Relaxed structures from a DFT study of the reaction SiH3CH3(g) → SiH2CH3* + H* (dissociative adsorption) at the two atoms of one dimer (bare Si and bare Si) on clean Si(001)-2×1, with one Sb atom just under the site

They can include metastable forms and reference structures, such as a clean host or a free molecule. Learned potentials proposed many of the starting structures, and made any amorphous part.

A slab (CH38SbSi112, net moment 1 μB), relaxed in r2SCAN+rVV10 with the first 64 atoms held:
152
Lattice="15.3748 0 0 0 15.3748 0 0 0 27.5" pbc="T T F"
H 1.922 0.789 6
H 5.766 0.789 6
H 9.609 0.789 6
H 13.453 0.789 6
H 1.922 3.055 6
H 5.766 3.055 6
H 9.609 3.055 6
H 13.453 3.055 6
H 1.922 4.633 6
H 5.766 4.633 6
H 9.609 4.633 6
H 13.453 4.633 6
H 1.922 6.899 6
H 5.766 6.899 6
H 9.609 6.899 6
H 13.453 6.899 6
H 1.922 8.476 6
H 5.766 8.476 6
H 9.609 8.476 6
H 13.453 8.476 6
H 1.922 10.742 6
H 5.766 10.742 6
H 9.609 10.742 6
H 13.453 10.742 6
H 1.922 12.32 6
H 5.766 12.32 6
H 9.609 12.32 6
H 13.453 12.32 6
H 1.922 14.586 6
H 5.766 14.586 6
H 9.609 14.586 6
H 13.453 14.586 6
Si 1.922 1.922 6.968
Si 5.766 1.922 6.968
Si 9.609 1.922 6.968
Si 13.453 1.922 6.968
Si 1.922 5.766 6.968
Si 5.766 5.766 6.968
Si 9.609 5.766 6.968
Si 13.453 5.766 6.968
Si 1.922 9.609 6.968
Si 5.766 9.609 6.968
Si 9.609 9.609 6.968
Si 13.453 9.609 6.968
Si 1.922 13.453 6.968
Si 5.766 13.453 6.968
Si 9.609 13.453 6.968
Si 13.453 13.453 6.968
Si 0 1.922 8.327
Si 3.844 1.922 8.327
Si 7.687 1.922 8.327
Si 11.531 1.922 8.327
Si 0 5.766 8.327
Si 3.844 5.766 8.327
Si 7.687 5.766 8.327
Si 11.531 5.766 8.327
Si 0 9.609 8.327
Si 3.844 9.609 8.327
Si 7.687 9.609 8.327
Si 11.531 9.609 8.327
Si 0 13.453 8.327
Si 3.844 13.453 8.327
Si 7.687 13.453 8.327
Si 11.531 13.453 8.327
Si 3.86 0 9.689
Si 7.63 0.001 9.689
Si 11.551 0.001 9.688
Si 15.323 -0.001 9.685
Si 3.88 3.838 9.677
Si 7.666 3.845 9.684
Si 11.586 3.843 9.688
Si 15.348 3.843 9.683
Si 3.847 7.691 9.676
Si 7.629 7.684 9.68
Si 11.566 7.69 9.675
Si 15.321 7.688 9.682
Si 3.903 11.53 9.687
Si 7.672 11.532 9.687
Si 11.594 11.53 9.684
Si 15.364 11.532 9.684
Si 9.597 7.712 10.922
Si 9.639 11.534 10.947
Si 9.585 0 10.955
Si 1.931 3.838 10.95
Si 9.626 3.831 10.957
Si 1.894 7.693 10.953
Si 1.951 11.532 10.953
Si 1.898 15.373 10.957
Si 5.775 3.806 11.117
Si 13.474 3.845 11.147
Si 5.728 7.717 11.119
Si 13.436 7.691 11.141
Si 5.796 11.53 11.141
Si 13.487 11.535 11.136
Si 5.74 15.369 11.144
Si 13.433 15.371 11.138
Si 9.701 5.787 12.214
Si 1.922 1.922 12.279
Si 9.616 1.918 12.3
Si 1.889 5.763 12.26
Si 1.931 9.611 12.278
Si 9.623 9.612 12.266
Si 1.93 13.45 12.278
Si 9.623 13.451 12.281
Si 5.588 5.756 12.442
Si 13.469 1.916 12.544
Si 13.473 9.616 12.541
Si 13.466 13.451 12.548
Si 5.751 1.911 12.563
Si 13.459 5.772 12.553
Si 5.775 9.613 12.56
Si 5.764 13.449 12.553
Si 7.782 1.739 13.814
Si 0.109 1.816 13.806
Si 3.726 2.023 13.813
Si 11.452 2.006 13.806
Si 3.671 5.642 13.806
Si 11.426 5.694 13.804
Si 0.103 5.867 13.808
Si 0.117 9.515 13.802
Si 7.816 9.52 13.799
Si 3.747 9.724 13.805
Si 11.435 9.723 13.765
Si 3.741 13.349 13.81
Si 11.445 13.345 13.806
Si 7.797 13.544 13.796
Si 0.114 13.555 13.803
Sb 7.739 5.874 13.898
Si 0.98 3.838 14.541
Si 2.872 7.699 14.515
Si 0.994 11.536 14.537
Si 8.705 11.538 14.514
Si 2.856 15.369 14.538
Si 8.778 3.656 14.628
Si 10.561 15.361 14.554
Si 10.661 7.736 14.723
Si 0.659 7.694 15.242
Si 10.922 11.519 15.249
Si 3.205 3.833 15.285
Si 11 3.842 15.267
Si 3.218 11.533 15.267
Si 8.331 15.326 15.274
Si 0.631 15.371 15.254
Si 8.36 7.887 15.481
H 11.247 7.693 16.36
H 13.337 8.909 16.363
H 13.576 5.819 16.527
Si 12.554 7.961 17.179
C 13.318 6.304 17.471
H 12.64 5.654 18.024
H 14.241 6.43 18.043
H 11.992 8.601 18.389

A slab (CH38SbSi112, net moment 1 μB), relaxed in r2SCAN+rVV10 with the first 64 atoms held:
152
Lattice="15.3748 0 0 0 15.3748 0 0 0 27.5" pbc="T T F"
H 1.922 0.789 6
H 5.766 0.789 6
H 9.609 0.789 6
H 13.453 0.789 6
H 1.922 3.055 6
H 5.766 3.055 6
H 9.609 3.055 6
H 13.453 3.055 6
H 1.922 4.633 6
H 5.766 4.633 6
H 9.609 4.633 6
H 13.453 4.633 6
H 1.922 6.899 6
H 5.766 6.899 6
H 9.609 6.899 6
H 13.453 6.899 6
H 1.922 8.476 6
H 5.766 8.476 6
H 9.609 8.476 6
H 13.453 8.476 6
H 1.922 10.742 6
H 5.766 10.742 6
H 9.609 10.742 6
H 13.453 10.742 6
H 1.922 12.32 6
H 5.766 12.32 6
H 9.609 12.32 6
H 13.453 12.32 6
H 1.922 14.586 6
H 5.766 14.586 6
H 9.609 14.586 6
H 13.453 14.586 6
Si 1.922 1.922 6.968
Si 5.766 1.922 6.968
Si 9.609 1.922 6.968
Si 13.453 1.922 6.968
Si 1.922 5.766 6.968
Si 5.766 5.766 6.968
Si 9.609 5.766 6.968
Si 13.453 5.766 6.968
Si 1.922 9.609 6.968
Si 5.766 9.609 6.968
Si 9.609 9.609 6.968
Si 13.453 9.609 6.968
Si 1.922 13.453 6.968
Si 5.766 13.453 6.968
Si 9.609 13.453 6.968
Si 13.453 13.453 6.968
Si 0 1.922 8.327
Si 3.844 1.922 8.327
Si 7.687 1.922 8.327
Si 11.531 1.922 8.327
Si 0 5.766 8.327
Si 3.844 5.766 8.327
Si 7.687 5.766 8.327
Si 11.531 5.766 8.327
Si 0 9.609 8.327
Si 3.844 9.609 8.327
Si 7.687 9.609 8.327
Si 11.531 9.609 8.327
Si 0 13.453 8.327
Si 3.844 13.453 8.327
Si 7.687 13.453 8.327
Si 11.531 13.453 8.327
Si 3.861 0.001 9.689
Si 7.631 0.002 9.69
Si 11.55 0.001 9.687
Si 15.323 0 9.683
Si 3.881 3.839 9.678
Si 7.663 3.844 9.683
Si 11.584 3.843 9.688
Si 15.349 3.843 9.681
Si 3.848 7.691 9.678
Si 7.628 7.685 9.681
Si 11.565 7.69 9.674
Si 15.321 7.689 9.679
Si 3.906 11.529 9.689
Si 7.673 11.531 9.69
Si 11.593 11.53 9.685
Si 15.366 11.532 9.683
Si 1.932 3.838 10.95
Si 9.596 7.709 10.922
Si 1.898 -0.001 10.955
Si 9.586 -0.001 10.955
Si 9.621 3.825 10.954
Si 1.892 7.692 10.952
Si 1.953 11.531 10.953
Si 9.639 11.529 10.952
Si 5.775 3.81 11.124
Si 13.475 3.843 11.141
Si 5.728 7.716 11.124
Si 13.436 7.693 11.135
Si 5.798 11.527 11.149
Si 13.489 11.537 11.131
Si 5.741 15.372 11.148
Si 13.433 15.372 11.134
Si 9.691 5.781 12.205
Si 1.921 1.921 12.279
Si 9.62 1.915 12.3
Si 1.882 5.764 12.261
Si 1.931 9.611 12.279
Si 9.627 9.606 12.272
Si 1.93 13.451 12.278
Si 9.622 13.45 12.279
Si 13.468 1.916 12.54
Si 5.589 5.759 12.454
Si 13.46 5.772 12.539
Si 13.476 9.619 12.533
Si 13.469 13.454 12.542
Si 5.755 1.915 12.569
Si 5.777 9.607 12.572
Si 5.764 13.449 12.555
Si 7.79 1.746 13.819
Si 0.106 1.813 13.804
Si 3.725 2.028 13.815
Si 11.457 2.015 13.806
Si 3.661 5.65 13.811
Si 11.426 5.689 13.774
Si 0.091 5.867 13.807
Si 0.113 9.51 13.8
Si 7.827 9.516 13.81
Si 3.742 9.719 13.815
Si 11.446 9.727 13.765
Si 3.74 13.35 13.81
Si 11.448 13.358 13.796
Si 7.797 13.549 13.797
Si 0.113 13.557 13.801
Sb 7.746 5.875 13.912
Si 0.967 3.839 14.542
Si 2.843 7.701 14.532
Si 0.989 11.534 14.536
Si 8.703 11.544 14.507
Si 2.856 15.372 14.539
Si 8.799 3.659 14.63
Si 10.571 15.371 14.555
Si 10.689 7.727 14.703
Si 10.921 11.535 15.231
Si 3.191 3.837 15.282
Si 11.025 3.858 15.266
Si 0.623 7.689 15.254
Si 3.212 11.536 15.267
Si 8.341 15.329 15.274
Si 0.631 15.371 15.258
Si 8.402 7.887 15.494
H 11.491 7.487 16.243
H 13.18 9.17 16.642
Si 12.302 8.223 17.358
H 13.054 7.083 17.929
H 10.52 9.787 17.988
C 11.068 8.994 18.497
H 10.359 8.255 18.87
H 11.592 9.433 19.35

A slab (CH38SbSi112, net moment 1 μB), relaxed in r2SCAN+rVV10 with the first 64 atoms held:
152
Lattice="15.3748 0 0 0 15.3748 0 0 0 27.5" pbc="T T F"
H 1.922 0.789 6
H 5.766 0.789 6
H 9.609 0.789 6
H 13.453 0.789 6
H 1.922 3.055 6
H 5.766 3.055 6
H 9.609 3.055 6
H 13.453 3.055 6
H 1.922 4.633 6
H 5.766 4.633 6
H 9.609 4.633 6
H 13.453 4.633 6
H 1.922 6.899 6
H 5.766 6.899 6
H 9.609 6.899 6
H 13.453 6.899 6
H 1.922 8.476 6
H 5.766 8.476 6
H 9.609 8.476 6
H 13.453 8.476 6
H 1.922 10.742 6
H 5.766 10.742 6
H 9.609 10.742 6
H 13.453 10.742 6
H 1.922 12.32 6
H 5.766 12.32 6
H 9.609 12.32 6
H 13.453 12.32 6
H 1.922 14.586 6
H 5.766 14.586 6
H 9.609 14.586 6
H 13.453 14.586 6
Si 1.922 1.922 6.968
Si 5.766 1.922 6.968
Si 9.609 1.922 6.968
Si 13.453 1.922 6.968
Si 1.922 5.766 6.968
Si 5.766 5.766 6.968
Si 9.609 5.766 6.968
Si 13.453 5.766 6.968
Si 1.922 9.609 6.968
Si 5.766 9.609 6.968
Si 9.609 9.609 6.968
Si 13.453 9.609 6.968
Si 1.922 13.453 6.968
Si 5.766 13.453 6.968
Si 9.609 13.453 6.968
Si 13.453 13.453 6.968
Si 0 1.922 8.327
Si 3.844 1.922 8.327
Si 7.687 1.922 8.327
Si 11.531 1.922 8.327
Si 0 5.766 8.327
Si 3.844 5.766 8.327
Si 7.687 5.766 8.327
Si 11.531 5.766 8.327
Si 0 9.609 8.327
Si 3.844 9.609 8.327
Si 7.687 9.609 8.327
Si 11.531 9.609 8.327
Si 0 13.453 8.327
Si 3.844 13.453 8.327
Si 7.687 13.453 8.327
Si 11.531 13.453 8.327
Si 3.864 0.001 9.688
Si 7.631 0.002 9.685
Si 11.553 -0.001 9.68
Si 15.316 0 9.68
Si 3.886 3.839 9.672
Si 7.665 3.844 9.679
Si 11.585 3.844 9.686
Si 15.343 3.843 9.683
Si 3.854 7.691 9.681
Si 7.641 7.684 9.691
Si 11.559 7.69 9.681
Si 15.308 7.688 9.683
Si 3.914 11.53 9.685
Si 7.678 11.531 9.69
Si 11.587 11.531 9.69
Si 15.36 11.532 9.686
Si 1.893 0 10.943
Si 1.936 3.841 10.936
Si 9.624 3.832 10.947
Si 1.888 7.693 10.942
Si 1.958 11.531 10.94
Si 9.59 15.371 10.939
Si 9.605 7.703 10.953
Si 9.637 11.525 10.967
Si 5.775 3.811 11.113
Si 13.47 3.85 11.148
Si 5.735 7.716 11.128
Si 13.428 7.688 11.149
Si 5.802 11.526 11.147
Si 13.483 11.53 11.141
Si 5.743 15.371 11.145
Si 13.43 15.372 11.134
Si 9.734 5.766 12.231
Si 1.92 1.924 12.267
Si 9.623 1.911 12.264
Si 1.887 5.764 12.257
Si 1.931 9.613 12.274
Si 9.645 9.608 12.301
Si 1.928 13.452 12.269
Si 9.61 13.46 12.275
Si 13.452 1.917 12.539
Si 5.608 5.751 12.454
Si 13.458 13.455 12.543
Si 5.766 1.919 12.56
Si 13.434 5.769 12.565
Si 5.793 9.613 12.577
Si 13.456 9.613 12.552
Si 5.776 13.45 12.555
Si 0.101 1.814 13.8
Si 7.821 1.771 13.774
Si 3.733 2.031 13.804
Si 11.435 2.028 13.8
Si 3.675 5.651 13.803
Si 11.423 5.695 13.842
Si 0.09 5.875 13.805
Si 0.11 9.502 13.802
Si 7.834 9.521 13.828
Si 3.751 9.722 13.807
Si 11.442 9.676 13.808
Si 3.745 13.344 13.803
Si 11.435 13.361 13.799
Si 0.109 13.555 13.798
Si 7.8 13.567 13.811
Sb 7.772 5.892 13.896
Si 10.542 0.004 14.524
Si 0.977 3.843 14.539
Si 2.843 7.703 14.536
Si 0.996 11.528 14.536
Si 8.704 11.553 14.513
Si 2.855 15.371 14.532
Si 8.74 3.671 14.776
Si 10.738 7.708 14.846
Si 10.916 11.532 15.214
Si 3.205 3.837 15.277
Si 11.039 3.829 15.312
Si 0.624 7.689 15.266
Si 3.22 11.534 15.266
Si 0.632 15.372 15.253
Si 8.319 15.369 15.269
Si 8.422 7.884 15.499
H 7.89 3.517 16.322
H 6.336 5.171 17.085
Si 7.391 4.27 17.596
H 9.248 5.878 17.724
H 6.821 3.152 18.381
C 8.842 5.104 18.377
H 9.631 4.384 18.597
H 8.53 5.578 19.311
